Relaxed crystal structures

CoZr3S6 (Cm), relaxed in r2SCAN:
{"group": "Cm", "cell": {"a": 19.07, "b": 3.682, "c": 5.872, "beta": 90.18}, "sites": [["Co", "2a", 0.2222, 0, 0.347], ["Zr", "2a", -0.0017, 0, -0.0008], ["Zr", "2a", 0.3309, 0, 0.0051], ["Zr", "2a", 0.6651, 0, 0.0051], ["S", "2a", 0.1079, 0, 0.2536], ["S", "2a", 0.4424, 0, 0.2456], ["S", "2a", 0.7766, 0, 0.2649], ["S", "2a", 0.2195, 0, 0.742], ["S", "2a", 0.5533, 0, 0.7556], ["S", "2a", 0.8858, 0, 0.7597]]}

CoZr3S6 (Pc), relaxed in r2SCAN:
{"group": "Pc", "cell": {"a": 5.88, "b": 11.008, "c": 6.368, "beta": 90.18}, "sites": [["Co", "2a", 0.346, 0.0815, 0.665], ["Zr", "2a", 0.0021, 0.0823, 0.0027], ["Zr", "2a", 0.0001, 0.4153, -0.002], ["Zr", "2a", 0.0039, 0.7504, -0.0009], ["S", "2a", 0.2632, 0.0866, 0.3303], ["S", "2a", 0.2454, 0.4163, 0.3347], ["S", "2a", 0.2529, 0.7484, 0.3379], ["S", "2a", 0.7413, 0.0839, 0.6686], ["S", "2a", 0.7576, 0.4167, 0.6635], ["S", "2a", 0.7554, 0.7503, 0.6673]]}

CoZr3S6 (Cm), relaxed in r2SCAN:
{"group": "Cm", "cell": {"a": 19.044, "b": 3.675, "c": 8.622, "beta": 137.06}, "sites": [["Co", "2a", 0.8935, 0, 0.347], ["Zr", "2a", -0.0008, 0, -0.0024], ["Zr", "2a", 0.67, 0, -0.0086], ["Zr", "2a", 0.3328, 0, -0.0049], ["S", "2a", 0.9756, 0, 0.2501], ["S", "2a", 0.6374, 0, 0.2323], ["S", "2a", 0.3101, 0, 0.2591], ["S", "2a", 0.6957, 0, 0.7397], ["S", "2a", 0.3643, 0, 0.7491], ["S", "2a", 0.0291, 0, 0.7416]]}
